Relaxed structures from a DFT study of the asymmetric 46.4° grain boundary (12 -11 5)/(16 -3 -5) (Σ29) in CsCl-type RuAl

They can include metastable forms and reference structures, such as a clean host or a free molecule. Learned potentials proposed many of the starting structures, and made any amorphous part.

A form of the boundary (169 Al and 169 Ru atoms), relaxed in r2SCAN:
338
Lattice="8.9491 0 -0.0003 -3.9774 16.9331 0.01 4.2496 4.735 30.21" pbc="T T T"
Al 4.475 0 0
Ru 3.975 11.43 0.139
Al 1.482 2.986 0.286
Ru 0.999 14.432 0.293
Al 7.459 5.967 0.363
Ru 1.989 0.473 0.498
Al 4.481 8.931 0.525
Al 1.482 11.894 0.624
Ru 7.947 3.452 0.767
Al -1.496 14.895 0.829
Ru 4.972 6.438 0.935
Ru 1.995 9.394 1.028
Al 8.444 0.942 1.093
Ru -0.981 12.388 1.157
Al 5.47 3.917 1.286
Ru 4.949 15.353 1.354
Al 2.475 6.89 1.485
Al -0.504 9.86 1.541
Ru 5.953 1.393 1.629
Al 5.506 12.848 1.672
Ru 2.998 4.403 1.81
Ru -0.016 7.358 1.973
Al 2.455 15.813 1.974
Al 3.455 1.865 2.143
Ru 5.964 10.322 2.098
Ru 3.011 13.318 2.118
Al 0.531 4.879 2.314
Ru -0.01 16.293 2.447
Al 6.447 7.811 2.528
Al 3.482 10.765 2.61
Ru 0.978 2.348 2.684
Al 0.519 13.804 2.696
Ru 6.991 5.344 2.831
Al -2.51 16.766 2.887
Ru 3.98 8.287 3.026
Ru 0.987 11.257 3.064
Al 7.434 2.795 3.222
Ru -1.984 14.273 3.309
Al 4.489 5.795 3.418
Al 1.496 8.75 3.486
Ru 3.931 17.197 3.541
Al -1.46 11.743 3.567
Ru 4.956 3.251 3.714
Al 4.429 14.689 3.785
Ru 1.987 6.274 4.042
Ru -0.992 9.187 4.036
Al 5.417 0.716 4.098
Ru 5.023 12.212 4.101
Al 2.522 3.774 4.212
Al 2.588 12.643 4.373
Al 5.449 9.645 4.547
Ru 1.958 15.148 4.481
Ru 2.902 1.153 4.591
Al -0.481 6.731 4.552
Ru 0.048 4.245 4.741
Al -0.498 15.64 4.907
Al 9.299 1.67 5.046
Al 6.518 4.662 5.148
Ru 6.008 7.144 5.14
Ru 0.08 13.145 5.113
Ru 2.896 10.139 5.157
Ru 5.902 16.106 5.341
Al 3.579 7.671 5.481
Al 0.418 10.623 5.451
Ru 6.843 2.123 5.738
Al 6.509 13.643 5.707
Ru 4.025 5.107 5.92
Ru 6.967 11.104 5.974
Al 3.392 16.589 6.03
Al 4.411 2.508 6.081
Ru 1.085 8.184 6.124
Ru 3.985 13.997 6.32
Al 4.454 11.499 6.404
Ru 1.95 2.882 6.509
Al 1.553 5.637 6.619
Al 7.574 8.525 6.554
Ru 1.949 12.499 6.695
Ru 0.886 16.943 6.73
Al 8.375 3.583 6.954
Al -1.578 17.149 7.083
Ru 5.186 9.217 7.167
Ru 8.064 6.071 7.423
Al -0.531 12.613 7.415
Ru 5.97 4.293 7.585
Ru 5.021 18.116 7.645
Al 1.673 10.29 7.742
Ru 5.322 15.486 7.718
Al 5.491 6.74 7.863
Al 1.594 14.735 7.919
Ru 6.004 12.624 8.017
Al 3.474 4.033 8.055
Al 3.253 8.172 8.194
Al 5.886 1.777 8.261
Ru -0.946 10.341 8.317
Ru -1.019 14.808 8.473
Ru 1.095 3.981 8.699
Ru 0.89 8.079 8.676
Al 3.612 12.544 8.74
Ru 3.08 1.753 8.919
Al 3.488 16.618 9.008
Ru 1.129 12.432 9.232
Ru 3.018 6.012 9.33
Al 5.63 10.395 9.264
Al 7.691 3.903 9.438
Al 7.456 8.131 9.508
Ru 1.056 16.616 9.507
Ru 3.121 10.215 9.722
Al 5.649 14.382 9.791
Al 9.639 1.801 9.947
Ru 5.167 3.821 9.864
Al 7.594 12.354 10.024
Al 0.531 6.006 10.076
Ru 5.012 8.063 10.106
Ru 3.101 14.469 10.144
Al -1.37 16.54 10.338
Al 0.622 10.162 10.421
Ru 7.126 1.681 10.458
Al 2.666 3.764 10.685
Ru 6.999 5.93 10.669
Ru 5.074 12.249 10.786
Al 0.605 14.417 10.76
Al 2.535 7.999 10.928
Ru 5.104 16.483 10.995
Al 0.638 18.567 11.126
Ru 7.107 10.104 11.199
Ru 9.109 3.77 11.429
Al 4.563 5.848 11.417
Al 2.593 12.207 11.373
Ru 9.022 7.964 11.621
Ru 7.161 14.328 11.62
Al 2.595 16.429 11.703
Al 4.594 9.991 11.871
Ru -1.816 18.507 11.897
Al 6.605 3.707 12.037
Ru 0.139 12.17 12.043
Ru 2.092 5.79 12.167
Al 6.533 7.872 12.309
Al 4.611 14.278 12.301
Ru 0.153 16.361 12.408
Ru 2.107 9.981 12.525
Al 4.621 18.458 12.594
Ru 4.139 3.625 12.717
Al 6.624 12.092 12.806
Al 8.52 5.777 12.859
Ru 2.125 14.202 12.924
Ru 4.08 7.809 13.037
Al 6.61 16.313 13.136
Al 8.59 9.949 13.265
Ru 2.124 18.413 13.257
Al 1.66 3.57 13.467
Ru 4.115 12.028 13.478
Ru 6.068 5.683 13.57
Al 1.589 7.777 13.739
Al -0.318 14.137 13.685
Ru 4.122 16.254 13.813
Ru 6.091 9.863 13.959
Al -0.35 18.339 13.987
Ru 8.087 3.524 14.137
Al 1.63 11.978 14.14
Al 3.594 5.603 14.284
Ru 8.05 7.73 14.446
Ru 6.126 14.09 14.365
Al 1.655 16.18 14.52
Al 3.594 9.806 14.64
Ru 6.098 18.292 14.676
Al 5.611 3.461 14.838
Ru 8.102 11.92 14.874
Ru 10.051 5.566 14.97
Al 3.637 14.04 15.039
Al 5.583 7.646 15.169
Ru -0.83 16.12 15.237
Ru 1.118 9.766 15.333
Al 3.61 18.225 15.37
Ru 3.122 3.394 15.531
Al 5.626 11.88 15.568
Al 7.565 5.506 15.687
Ru 3.094 7.595 15.843
Ru 1.17 13.956 15.762
Al 5.626 16.082 15.923
Al 7.591 9.708 16.067
Ru 1.133 18.161 16.07
Al 9.57 3.347 16.221
Ru 3.129 11.822 16.248
Ru 5.099 5.431 16.394
Al 9.538 7.549 16.522
Al 7.631 13.909 16.468
Ru 3.153 16.003 16.638
Ru 5.105 9.658 16.73
Al 7.56 18.116 16.74
Al 0.63 11.737 16.942
Ru 7.096 3.272 16.951
Al 2.61 5.373 17.071
Ru 5.141 13.877 17.171
Ru 7.095 7.484 17.284
Al 0.7 15.909 17.349
Al 2.597 9.594 17.401
Ru 5.081 18.061 17.49
Al 4.599 3.228 17.614
Ru 7.113 11.705 17.682
Ru 9.067 5.325 17.799
Al 4.609 7.408 17.907
Al 2.687 13.814 17.898
Ru 7.128 15.895 18.04
Ru 9.081 9.516 18.164
Al 2.616 17.979 18.17
Ru 11.036 3.179 18.31
Al 4.626 11.695 18.336
Al 6.626 5.257 18.505
Ru 2.06 7.358 18.588
Ru 0.198 13.722 18.586
Al 6.627 9.479 18.835
Al 4.658 15.837 18.79
Ru 0.112 17.915 18.778
Ru 2.113 11.582 19.009
Al 8.582 3.119 19.081
Ru 4.116 5.203 19.212
Al 6.685 13.687 19.279
Al 8.616 7.268 19.448
Ru 4.146 9.436 19.421
Ru 2.221 15.755 19.538
Al 6.554 17.922 19.523
Ru 2.094 20.005 19.749
Al 8.598 11.524 19.786
Al 10.59 5.146 19.87
Ru 6.119 7.217 20.063
Ru 4.209 13.623 20.102
Al 8.689 15.68 20.132
Al 1.627 9.332 20.184
Ru 4.053 17.865 20.344
Al -0.419 19.885 20.261
Al 3.571 7.303 20.416
Ru 6.099 11.471 20.485
Ru 8.164 5.07 20.7
Al 1.764 13.555 20.699
Al 1.529 17.782 20.769
Al 3.59 11.291 20.944
Ru 6.203 15.674 20.878
Ru 8.091 9.254 20.975
Al 5.733 5.068 21.199
Ru 6.14 19.933 21.289
Al 5.609 9.142 21.468
Ru 8.33 13.606 21.532
Ru 8.126 17.705 21.508
Ru 10.24 6.877 21.735
Ru 10.166 11.345 21.89
Al 3.335 19.909 21.946
Al 5.967 13.514 22.013
Ru 3.217 9.062 22.191
Al 5.747 17.652 22.152
Al 7.626 6.951 22.288
Al 3.729 14.946 22.344
Ru 3.898 6.199 22.489
Al 7.548 11.396 22.466
Ru 4.199 3.57 22.562
Ru 3.251 17.393 22.622
Al 9.752 9.072 22.793
Ru 1.156 15.615 22.784
Ru 4.034 12.469 23.04
Al 10.798 4.537 23.124
Al 0.846 18.103 23.254
Ru 8.335 4.743 23.478
Ru 7.271 9.187 23.512
Al 7.667 16.049 23.588
Al 1.646 13.161 23.653
Ru 7.27 18.804 23.698
Al 4.767 10.186 23.803
Ru 5.236 7.689 23.888
Ru 8.136 13.502 24.084
Al 4.81 19.178 24.126
Al 5.829 5.096 24.177
Ru 2.254 10.582 24.233
Ru 5.196 16.579 24.287
Al 2.712 8.043 24.501
Ru 2.377 19.562 24.469
Al 5.642 14.015 24.726
Al 8.802 11.063 24.757
Ru 3.318 5.579 24.866
Ru 9.14 8.541 25.094
Ru 6.325 11.546 25.05
Ru 3.213 14.541 25.067
Al 2.702 17.024 25.059
Al -0.079 20.015 25.161
Al 9.719 6.046 25.3
Ru 9.172 17.44 25.466
Ru 6.318 20.533 25.616
Ru 7.262 6.538 25.726
Al 3.771 12.041 25.661
Al 9.701 14.955 25.655
Al 6.633 9.043 25.835
Al 6.698 17.911 25.995
Ru 4.197 9.473 26.106
Al 3.803 20.969 26.11
Ru 10.213 12.499 26.171
Ru 7.234 15.412 26.165
Al 4.791 6.997 26.423
Ru 4.265 18.435 26.493
Al 10.68 9.943 26.64
Ru 5.29 4.489 26.666
Al 7.725 12.936 26.721
Al 4.731 15.891 26.789
Ru 11.204 7.413 26.899
Al 1.786 18.891 26.985
Ru 8.233 10.429 27.143
Ru 5.24 13.398 27.182
Al 11.73 4.92 27.32
Ru 2.229 16.342 27.377
Al 8.702 7.882 27.512
Ru 8.243 19.337 27.523
Al 5.738 10.921 27.598
Al 2.774 13.874 27.68
Ru 9.23 5.393 27.761
Al 8.689 16.807 27.893
Ru 6.21 8.368 28.089
Ru 3.256 11.364 28.11
Al 5.766 19.821 28.064
Al 6.765 5.872 28.233
Ru 9.237 14.327 28.235
Ru 6.222 17.283 28.397
Al 3.714 8.838 28.535
Ru 3.267 20.292 28.578
Al 9.724 11.826 28.666
Al 6.746 14.796 28.722
Ru 4.271 6.333 28.853
Al 3.751 17.769 28.921
Ru 10.202 9.298 29.05
Al 0.776 20.744 29.114
Ru 7.226 12.292 29.18
Ru 4.249 15.247 29.273
Al 10.717 6.79 29.378
Ru 1.273 18.234 29.44
Al 7.738 9.792 29.584
Al 4.739 12.755 29.683
Ru 7.232 21.213 29.709
Al 1.761 15.719 29.844
Ru 8.221 7.254 29.915
Al 7.738 18.7 29.921
Ru 5.245 10.256 30.068
Ru 2.261 13.202 30.21

A form of the boundary (178 Al and 178 Ru atoms), relaxed in r2SCAN:
356
Lattice="8.9491 0 0.0003 -3.9774 16.9331 0.0192 2.2555 0.5751 31.7797" pbc="T T T"
Ru 2.986 1.488 0.142
Al 2.485 12.942 0.237
Ru -0.018 4.449 0.35
Al -0.507 15.909 0.436
Ru 5.966 7.438 0.457
Ru 3.001 10.445 0.541
Al 0.503 1.946 0.638
Ru -0.029 13.395 0.73
Al 6.436 4.921 0.963
Al 3.473 7.907 0.953
Ru -2.993 16.373 0.99
Al 0.546 10.903 1.05
Ru 6.977 2.433 1.16
Al -2.514 13.871 1.33
Ru 3.95 5.385 1.409
Ru 0.999 8.379 1.515
Ru -1.957 11.38 1.483
Al 3.459 16.845 1.473
Al 4.511 2.91 1.704
Ru 3.975 14.35 1.817
Al 1.463 5.847 1.949
Ru 4.96 0.39 2.022
Al -1.486 8.815 2.017
Al 4.499 11.862 2.071
Ru 2.015 3.378 2.218
Al 1.472 14.815 2.249
Ru -0.991 6.329 2.453
Ru 4.968 9.314 2.457
Al 2.465 0.836 2.598
Ru 1.991 12.328 2.7
Al -0.491 3.829 2.819
Al 5.47 6.797 2.904
Ru -1.036 15.247 2.904
Al 2.525 9.806 2.958
Ru -0.02 1.291 3.076
Al -0.546 12.744 3.167
Ru 2.982 7.236 3.44
Ru 5.959 4.308 3.463
Ru 0.054 10.278 3.488
Al 5.422 15.702 3.465
Al 6.496 1.807 3.574
Al 6.569 10.71 3.75
Ru 5.938 13.209 3.85
Ru 2.904 16.139 3.948
Al 3.488 4.772 3.969
Al 0.476 7.697 3.951
Ru 4.028 2.286 4.123
Al 3.485 13.697 4.276
Al 0.359 16.656 4.404
Al 1.54 2.695 4.528
Ru 1.031 5.184 4.545
Ru 4.062 11.208 4.503
Ru 6.872 8.198 4.556
Ru 0.934 14.16 4.709
Al 4.397 8.676 4.843
Al 7.553 5.722 4.894
Ru 1.876 0.169 5.112
Al 1.538 11.699 5.108
Ru 7.996 3.145 5.308
Al 8.385 0.554 5.45
Ru 2.002 9.159 5.361
Al -1.574 14.641 5.399
Ru 5.058 6.232 5.528
Ru -0.994 12.061 5.714
Al -0.514 9.564 5.783
Ru 5.923 0.933 5.882
Al 5.532 3.692 6.043
Al 2.593 6.572 5.954
Ru 5.932 10.547 6.076
Ru 4.866 14.994 6.101
Al 3.398 1.629 6.337
Al 2.408 15.213 6.441
Ru 0.209 7.281 6.563
Ru 3.085 4.117 6.832
Al 3.454 10.661 6.802
Ru 0.991 2.342 6.962
Ru 0.056 16.161 7.01
Al 5.656 8.341 7.133
Ru 0.368 13.548 7.095
Al 0.52 4.793 7.26
Al 5.556 12.782 7.297
Al 7.446 2.07 7.44
Ru 1.037 10.648 7.407
Al 7.236 6.221 7.597
Al -3.076 16.762 7.643
Ru 3.034 8.388 7.707
Ru 2.947 12.851 7.856
Ru 5.068 2.02 8.082
Ru 4.873 6.132 8.074
Al -1.359 10.577 8.126
Ru 3.073 16.728 8.3
Al -1.491 14.666 8.378
Ru 5.108 10.479 8.618
Ru 6.996 4.055 8.715
Al 0.661 8.434 8.666
Al 2.715 1.958 8.824
Al 2.488 6.174 8.899
Ru 5.028 14.664 8.885
Ru 7.098 8.258 9.118
Ru 9.141 1.872 9.247
Al 0.663 12.421 9.162
Al 0.684 16.782 9.33
Al 2.622 10.396 9.412
Al 4.509 4.05 9.458
Ru 0.042 6.106 9.505
Ru -1.877 12.514 9.515
Al 2.602 14.587 9.719
Al 4.6 8.208 9.812
Ru -1.825 16.662 9.836
Al 6.64 1.812 10.07
Ru 2.028 3.977 10.065
Al 4.576 12.464 10.143
Ru 0.097 10.294 10.173
Al 6.513 6.04 10.32
Ru 0.126 14.529 10.365
Al 4.614 16.618 10.508
Ru 2.139 8.146 10.591
Ru 4.134 1.819 10.817
Al 8.536 3.894 10.806
Al 6.566 10.253 10.757
Ru 4.053 6.006 11.012
Ru 2.178 12.373 10.99
Al -2.384 14.477 11.076
Al -0.377 8.037 11.265
Ru 2.158 16.556 11.28
Al 1.632 1.751 11.421
Ru 4.116 10.212 11.429
Ru 6.065 3.835 11.559
Al 1.568 5.92 11.707
Al -0.368 12.326 11.675
Ru 4.125 14.412 11.783
Ru 6.083 8.026 11.917
Al -0.348 16.508 11.977
Ru 8.114 1.674 12.105
Al 1.65 10.136 12.187
Al 3.554 3.822 12.252
Ru 6.097 12.25 12.299
Ru 8.059 5.854 12.426
Al 1.632 14.36 12.505
Ru -2.846 16.464 12.639
Al 3.624 7.989 12.661
Al 5.64 1.618 12.858
Ru -0.863 10.073 12.86
Ru 1.1 3.729 12.954
Al 5.573 5.823 13.134
Al 3.651 12.185 13.05
Ru -0.854 14.305 13.185
Ru 1.12 7.908 13.348
Al 3.632 16.392 13.367
Ru 3.121 1.575 13.526
Al 5.606 10.022 13.528
Al 7.57 3.652 13.67
Ru 1.148 12.134 13.734
Ru 3.09 5.77 13.846
Al 5.62 14.234 13.886
Al 7.577 7.849 14.027
Ru 1.138 16.339 14.067
Al 9.585 1.511 14.218
Ru 3.131 9.966 14.256
Ru 5.087 3.615 14.37
Al -1.348 12.079 14.407
Al 0.606 5.698 14.545
Ru 3.134 14.174 14.603
Ru 5.106 7.806 14.742
Al -1.362 16.28 14.745
Ru 7.106 1.443 14.932
Al 0.643 9.911 14.936
Al 2.594 3.553 15.073
Ru 5.13 12.01 15.126
Ru 7.08 5.643 15.251
Al 0.644 14.118 15.292
Al 2.609 7.75 15.441
Ru 5.111 16.217 15.457
Al 4.608 1.393 15.619
Ru 7.107 9.852 15.638
Ru 9.066 3.488 15.785
Al 2.64 11.954 15.83
Al 4.588 5.591 15.949
Ru -1.838 14.056 15.994
Ru 0.122 7.692 16.141
Al 2.62 16.151 16.16
Ru 2.117 1.327 16.321
Al 4.619 9.794 16.338
Al 6.584 3.427 16.487
Ru 0.148 11.901 16.528
Ru 2.099 5.534 16.653
Al 4.635 13.991 16.706
Al 6.585 7.633 16.843
Ru 0.122 16.101 16.847
Al 8.59 1.265 17.034
Ru 2.123 9.739 17.036
Ru 4.094 3.371 17.176
Al 6.622 11.847 17.234
Al 8.576 5.466 17.372
Ru 2.142 13.93 17.409
Ru 4.097 7.579 17.523
Al -2.356 16.033 17.561
Ru 6.09 1.206 17.712
Al -0.348 9.695 17.752
Al 1.609 3.311 17.893
Ru 4.138 11.774 17.933
Ru 6.08 5.41 18.045
Al -0.342 13.892 18.109
Al 1.622 7.523 18.251
Ru 4.108 15.97 18.253
Al 3.596 1.152 18.412
Ru 6.108 9.636 18.431
Ru 8.082 3.24 18.594
Al 1.655 11.722 18.645
Al 3.577 5.359 18.729
Ru 6.128 13.815 18.825
Ru 8.092 7.471 18.919
Al 1.588 15.926 18.921
Ru 10.074 1.081 19.14
Al 3.604 9.555 19.118
Al 5.597 3.184 19.274
Ru -0.831 11.691 19.353
Ru 1.131 5.294 19.48
Al 3.674 13.722 19.527
Al 5.578 7.409 19.592
Ru -0.886 15.87 19.674
Al 7.576 1.037 19.802
Ru 1.145 9.519 19.862
Ru 3.103 3.132 19.996
Al 7.597 5.219 20.104
Al 5.66 11.625 20.072
Ru 1.163 13.709 20.22
Ru 3.113 7.332 20.35
Al 5.597 15.794 20.358
Ru 5.07 0.988 20.499
Al 7.605 9.507 20.514
Al 9.612 3.068 20.703
Ru 5.051 5.171 20.789
Ru 3.175 11.538 20.767
Al 0.662 7.292 21.022
Al -1.308 13.651 20.973
Ru 3.094 15.726 20.962
Ru 5.089 9.399 21.188
Al 2.615 0.927 21.271
Ru 7.102 3.015 21.414
Al 0.716 11.505 21.459
Al 2.652 5.08 21.636
Ru 7.131 7.251 21.606
Ru 5.201 13.567 21.714
Al 0.589 15.732 21.709
Ru 9.053 0.883 21.943
Al 2.628 9.337 21.967
Al 4.626 2.958 22.06
Ru 9.106 5.03 22.264
Ru 7.186 11.438 22.274
Al 2.72 13.494 22.321
Al 6.544 0.763 22.449
Al 4.606 7.149 22.367
Ru -1.912 15.673 22.532
Al 6.565 5.124 22.617
Ru 0.131 9.286 22.661
Ru 2.2 2.881 22.894
Al 4.74 11.37 22.88
Al 4.513 15.587 22.955
Al 6.567 9.111 23.113
Ru 0.232 13.49 23.064
Ru 2.121 7.066 23.161
Al 8.719 2.879 23.401
Ru 4.155 0.817 23.479
Al 8.587 6.967 23.653
Ru 2.356 11.412 23.705
Ru 2.16 15.525 23.697
Ru 4.282 4.693 23.923
Al 10.305 0.783 24.136
Ru 4.194 9.156 24.072
Al -0.007 11.323 24.182
Al -0.217 15.474 24.338
Ru 6.191 6.897 24.372
Al 1.673 4.763 24.482
Al 6.708 12.752 24.519
Al 1.572 9.204 24.646
Ru 6.861 3.996 24.684
Ru 7.172 1.383 24.769
Ru 6.237 15.203 24.817
Ru 4.143 13.428 24.947
Al 3.775 6.884 24.977
Ru 7.02 10.264 25.216
Al 4.82 2.332 25.338
Al 3.83 15.915 25.442
Ru 2.362 2.55 25.677
Ru 1.296 6.998 25.702
Al 1.696 13.852 25.736
Al 4.635 10.973 25.825
Ru 1.305 16.611 25.897
Al 7.742 7.981 25.996
Ru 8.222 5.484 26.065
Ru 2.17 11.312 26.251
Al -1.157 16.99 26.329
Al 8.802 2.903 26.38
Ru 5.226 8.386 26.418
Ru -0.768 14.399 26.471
Al 5.69 5.845 26.671
Ru 5.353 17.375 26.666
Al 2.831 8.868 26.936
Al -0.325 11.823 26.885
Ru 6.295 3.385 27.07
Ru 0.356 9.346 27.223
Ru 6.197 12.36 27.234
Ru 3.166 6.337 27.276
Al 5.688 14.85 27.251
Al 6.869 0.889 27.375
Al 3.744 3.848 27.503
Ru 3.2 15.259 27.656
Ru 4.324 1.406 27.831
Al 6.752 9.847 27.828
Al 3.74 12.773 27.81
Ru 1.29 4.336 27.929
Al 0.66 6.835 28.029
Al 0.732 15.738 28.205
Al 1.806 1.842 28.314
Ru 7.174 7.266 28.29
Ru 4.246 10.309 28.338
Ru 1.269 13.236 28.316
Al 7.774 4.8 28.612
Ru 7.248 16.254 28.703
Al 4.703 7.739 28.821
Ru 8.265 2.298 28.875
Al 1.758 10.747 28.875
Al 7.72 13.715 28.96
Ru 5.237 5.217 29.079
Al 4.764 16.708 29.181
Ru 2.26 8.23 29.322
Ru 8.219 11.216 29.326
Al 5.757 2.729 29.53
Ru 5.213 14.166 29.561
Al 2.73 5.683 29.708
Al 8.714 8.73 29.762
Al 5.766 11.698 29.83
Ru 2.268 17.155 29.757
Ru 3.253 3.195 29.962
Al 2.718 14.634 30.075
Al 3.769 0.699 30.305
Ru 9.186 6.165 30.296
Ru 6.23 9.166 30.264
Al 9.742 3.673 30.449
Ru 3.278 12.16 30.37
Ru 0.251 15.111 30.619
Al 6.682 6.641 30.729
Ru 10.222 1.172 30.789
Al 3.755 9.638 30.826
Al 0.793 12.623 30.816
Ru 7.257 4.15 31.049
Al 6.725 15.598 31.141
Ru 4.227 7.099 31.238
Al 7.735 1.635 31.343
Ru 1.263 10.107 31.322
Ru 7.247 13.096 31.429
Al 4.743 4.603 31.542
Ru 4.242 16.057 31.637
Al 1.768 7.593 31.774
Al 7.716 10.527 31.784
